Relaxed crystal structures

K6ZnAs2Te (R-3m), relaxed in r2SCAN+rVV10:
{"group": "R-3m", "cell": {"a": 5.696, "c": 40.804}, "sites": [["Zn", "3a", 0, 0, 0], ["Te", "3b", 0, 0, 0.5], ["As", "6c", 0, 0, 0.0559], ["K", "6c", 0, 0, 0.1369], ["K", "6c", 0, 0, 0.3008], ["K", "6c", 0, 0, 0.4143]]}

Rb6ZnAs2Te (R-3m), relaxed in r2SCAN+rVV10:
{"group": "R-3m", "cell": {"a": 5.955, "c": 42.217}, "sites": [["Zn", "3a", 0, 0, 0], ["Te", "3b", 0, 0, 0.5], ["As", "6c", 0, 0, 0.0541], ["Rb", "6c", 0, 0, 0.1362], ["Rb", "6c", 0, 0, 0.3037], ["Rb", "6c", 0, 0, 0.4135]]}

Cs6ZnAs2Te (R-3m), relaxed in r2SCAN+rVV10:
{"group": "R-3m", "cell": {"a": 6.208, "c": 43.549}, "sites": [["Zn", "3a", 0, 0, 0], ["Te", "3b", 0, 0, 0.5], ["As", "6c", 0, 0, 0.0524], ["Cs", "6c", 0, 0, 0.1353], ["Cs", "6c", 0, 0, 0.3073], ["Cs", "6c", 0, 0, 0.4126]]}

Cs6ZnSb2Te (R-3m), relaxed in r2SCAN+rVV10:
{"group": "R-3m", "cell": {"a": 6.396, "c": 45.349}, "sites": [["Zn", "3a", 0, 0, 0], ["Te", "3b", 0, 0, 0.5], ["Sb", "6c", 0, 0, 0.0544], ["Cs", "6c", 0, 0, 0.1389], ["Cs", "6c", 0, 0, 0.3097], ["Cs", "6c", 0, 0, 0.4162]]}

Cs6ZnAs2Se (R-3m), relaxed in r2SCAN+rVV10:
{"group": "R-3m", "cell": {"a": 6.134, "c": 42.034}, "sites": [["Zn", "3a", 0, 0, 0], ["Se", "3b", 0, 0, 0.5], ["As", "6c", 0, 0, 0.0543], ["Cs", "6c", 0, 0, 0.1398], ["Cs", "6c", 0, 0, 0.307], ["Cs", "6c", 0, 0, 0.4156]]}

Cs2MgZnAs2 (P-4m2), relaxed in r2SCAN+rVV10:
{"group": "P-4m2", "cell": {"a": 4.472, "c": 8.614}, "sites": [["Zn", "1a", 0, 0, 0], ["Mg", "1b", 0.5, 0.5, 0], ["As", "2g", 0, 0.5, 0.1669], ["Cs", "2g", 0, 0.5, 0.6452]]}

Cs3Mg2ZnAs3 (C2/m), relaxed in r2SCAN+rVV10:
{"group": "C2/m", "cell": {"a": 6.389, "b": 19.217, "c": 8.569, "beta": 90.06}, "sites": [["Zn", "4g", 0, 0.0837, 0], ["Mg", "4g", 0, 0.2494, 0], ["Mg", "4g", 0, 0.4173, 0], ["As", "4i", 0.2373, 0, 0.1634], ["As", "8j", 0.2458, 0.1651, 0.832], ["Cs", "4i", 0.2473, 0, 0.6456], ["Cs", "8j", 0.2486, 0.1648, 0.358]]}

Cs10Mg7Zn3As10 (C222), relaxed in r2SCAN:
{"group": "C222", "cell": {"a": 6.441, "b": 32.185, "c": 8.75}, "sites": [["Zn", "2a", 0, 0, 0], ["Zn", "4g", 0, 0.2994, 0], ["Mg", "2b", 0, 0.5, 0], ["Mg", "4g", 0, 0.1, 0], ["Mg", "4g", 0, 0.2008, 0], ["Mg", "4g", 0, 0.3995, 0], ["As", "8l", 0.2442, 0.0492, 0.1637], ["As", "8l", 0.2565, 0.1514, 0.8364], ["As", "4k", 0.25, 0.25, 0.1629], ["Cs", "8l", 0.2492, 0.0497, 0.648], ["Cs", "8l", 0.2503, 0.1511, 0.3518], ["Cs", "4k", 0.25, 0.25, 0.6507]]}

Cs10Mg7Zn3As10 (C222), relaxed in r2SCAN+rVV10:
{"group": "C222", "cell": {"a": 6.409, "b": 32.026, "c": 8.569}, "sites": [["Zn", "2a", 0, 0, 0], ["Zn", "4g", 0, 0.2993, 0], ["Mg", "2b", 0, 0.5, 0], ["Mg", "4g", 0, 0.1001, 0], ["Mg", "4g", 0, 0.2008, 0], ["Mg", "4g", 0, 0.3995, 0], ["As", "8l", 0.244, 0.0492, 0.1674], ["As", "8l", 0.2567, 0.1514, 0.8328], ["As", "4k", 0.25, 0.25, 0.1665], ["Cs", "8l", 0.2494, 0.0498, 0.6422], ["Cs", "8l", 0.25, 0.151, 0.3576], ["Cs", "4k", 0.25, 0.25, 0.645]]}

Cs10Mg7Zn3As10 (Pmm2), relaxed in r2SCAN+rVV10:
{"group": "Pmm2", "cell": {"a": 22.021, "b": 5.858, "c": 7.626}, "sites": [["Zn", "1a", 0, 0, 0], ["Zn", "2e", 0.3, 0, 0.4996], ["Mg", "2e", 0.1991, 0, 0.0002], ["Mg", "2e", 0.3977, 0, -0.0005], ["Mg", "2e", 0.0999, 0, 0.4999], ["Mg", "1c", 0.5, 0, 0.5039], ["As", "1a", 0, 0, 0.3222], ["As", "2e", 0.2032, 0, 0.3387], ["As", "2e", 0.3969, 0, 0.3383], ["As", "2e", 0.0963, 0, 0.8385], ["As", "2e", 0.2985, 0, 0.8217], ["As", "1c", 0.5, 0, 0.8391], ["Cs", "1b", 0, 0.5, 0.6761], ["Cs", "2f", 0.2025, 0.5, 0.6621], ["Cs", "2f", 0.3962, 0.5, 0.6625], ["Cs", "2f", 0.0967, 0.5, 0.1621], ["Cs", "2f", 0.2991, 0.5, 0.1762], ["Cs", "1d", 0.5, 0.5, 0.1676]]}

Cs10Mg7Zn3As10 (P-4m2), relaxed in r2SCAN+rVV10:
{"group": "P-4m2", "cell": {"a": 4.53, "c": 42.857}, "sites": [["Zn", "1a", 0, 0, 0], ["Mg", "1b", 0.5, 0.5, 0], ["Mg", "2e", 0, 0, 0.2003], ["Mg", "2f", 0.5, 0.5, 0.2003], ["Zn", "2e", 0, 0, 0.4008], ["Mg", "2f", 0.5, 0.5, 0.4008], ["As", "2g", 0, 0.5, 0.033], ["As", "2g", 0, 0.5, 0.2346], ["As", "2g", 0, 0.5, 0.4339], ["As", "2g", 0, 0.5, 0.6322], ["As", "2g", 0, 0.5, 0.8339], ["Cs", "2g", 0, 0.5, 0.1276], ["Cs", "2g", 0, 0.5, 0.3304], ["Cs", "2g", 0, 0.5, 0.5288], ["Cs", "2g", 0, 0.5, 0.7269], ["Cs", "2g", 0, 0.5, 0.9296]]}
